Relaxed surfaces of Rb3SbSeTe3 (R3m)

Miller indices refer to the conventional cell with roughly a = 12.3 Å, c = 7.3 Å. A slab's termination, or an adsorbate's site, needn't be the most stable one. Unless it was free, the lattice is the bulk crystal's, which may come from another functional.

A (11-20) slab (9 Rb, 3 Sb, 3 Se and 9 Te atoms), relaxed in r2SCAN+rVV10:
24
Lattice="7.3637 0 0 2.4546 7.0844 0 0 0 33.9385" pbc="T T F"
Rb 7.475 4.936 8.084
Te 3.636 5.951 8.542
Se 7.464 6.945 10.642
Sb 0.128 0.02 10.781
Te 8.113 2.685 10.885
Rb 4.455 3.175 10.86
Te 3.401 5.834 13.073
Rb 7.169 5.511 13.666
Rb 2.146 1.958 14.142
Te 5.713 2.336 14.712
Sb 4.824 3.63 16.969
Se 2.324 3.674 16.969
Te 5.771 6.207 16.969
Rb 9.589 6.986 16.969
Te 5.713 2.336 19.227
Rb 2.146 1.958 19.796
Rb 7.169 5.511 20.273
Te 3.401 5.834 20.865
Te 8.113 2.685 23.053
Rb 4.455 3.175 23.078
Sb 0.128 0.02 23.157
Se 7.464 6.945 23.296
Te 3.636 5.951 25.397
Rb 7.475 4.936 25.855

A (02-21) slab (9 Rb, 3 Sb, 3 Se and 9 Te atoms), relaxed in r2SCAN+rVV10 with the first 8 atoms held:
24
Lattice="8.6191 0 0 -0.1154 8.6183 0 0 0 27.6773" pbc="T T F"
Te 1.468 1.488 12.259
Se 6.971 7.065 12.379
Rb 8.262 4.267 13.649
Rb 4.156 8.318 13.649
Sb 8.394 8.507 13.84
Rb 3.952 4.005 13.907
Te 6.885 1.445 15.419
Te 1.353 6.904 15.419
Se 2.853 2.891 8.048
Te 5.815 5.894 8.034
Rb 4.033 0.056 9.388
Rb 0.002 4.033 9.388
Sb 4.23 4.287 9.551
Rb 8.231 8.342 9.627
Te 5.805 2.637 11.117
Te 2.559 5.84 11.117
Te 5.678 5.755 16.478
Se 2.634 2.669 16.606
Rb 8.469 3.982 17.875
Rb 3.868 8.522 17.875
Sb 4.077 4.132 18.063
Rb 8.084 8.193 18.271
Te 5.648 2.573 19.629
Te 2.497 5.682 19.629

A (10-11) slab (9 Rb, 3 Sb, 3 Se and 9 Te atoms), relaxed in r2SCAN+rVV10 with the first 12 atoms held:
24
Lattice="7.4976 0 0 -2.5434 7.053 0 0 0 34.0578" pbc="T T F"
Te 3.474 4.946 13.281
Rb 5.343 1.95 14.003
Rb 0.022 5.688 14.003
Se 0.947 1.349 15.063
Rb 2.565 3.652 16.848
Sb 0.13 0.184 17.117
Te 4.879 0.186 17.114
Te -1.48 4.653 17.114
Te 1.063 1.514 19.333
Rb 5.109 2.256 20.055
Rb 0.389 5.571 20.055
Se 3.491 4.97 21.116
Rb 0.559 5.944 8.242
Se 3.58 4.707 8.953
Rb 7.306 0.189 10.914
Te -0.118 3.767 10.889
Sb 2.622 3.664 11.012
Te 3.396 1.041 11.079
Rb 7.338 0.311 22.999
Te 3.442 1.13 23.024
Sb 2.681 3.758 23.152
Te -0.056 3.876 23.207
Te 3.675 4.871 25.44
Rb 0.27 6.088 25.905

A (12-32) slab (12 Rb, 4 Sb, 4 Se and 12 Te atoms), relaxed in r2SCAN+rVV10 with the first 13 atoms held:
32
Lattice="8.6191 0 0 -4.1942 13.6821 0 0 0 26.5151" pbc="T T F"
Se 5.843 1.773 11.536
Te -1.468 6.165 11.657
Rb 0.357 12.399 11.861
Rb 4.667 12.07 12.024
Te 2.841 4.697 12.381
Te 1.734 9.164 12.652
Rb 0.038 2.562 13.137
Sb 4.419 2.681 13.378
Se -2.661 9.952 14.25
Te 2.841 0.662 14.371
Rb 4.667 6.897 14.575
Rb 0.357 6.567 14.738
Te 2.956 12.877 15.095
Se 1.445 7.304 8.778
Sb 7.362 0.643 8.943
Te 2.646 11.75 8.957
Rb 0.038 4.343 9.164
Rb 4.062 3.408 9.342
Te -1.517 10.185 9.734
Te 1.286 1.049 9.85
Rb 4.285 8.094 10.368
Sb 0.085 8.22 10.647
Rb 0.158 10.786 15.765
Te 6.604 3.999 16.06
Sb 4.598 10.909 16.115
Se 2.145 4.445 17.037
Rb 0.515 1.448 17.096
Te 2.993 8.939 17.125
Rb 4.666 1.151 17.275
Te -0.146 4.907 18.048
Te -2.431 11.868 18.11
Rb 4.701 6.143 18.532
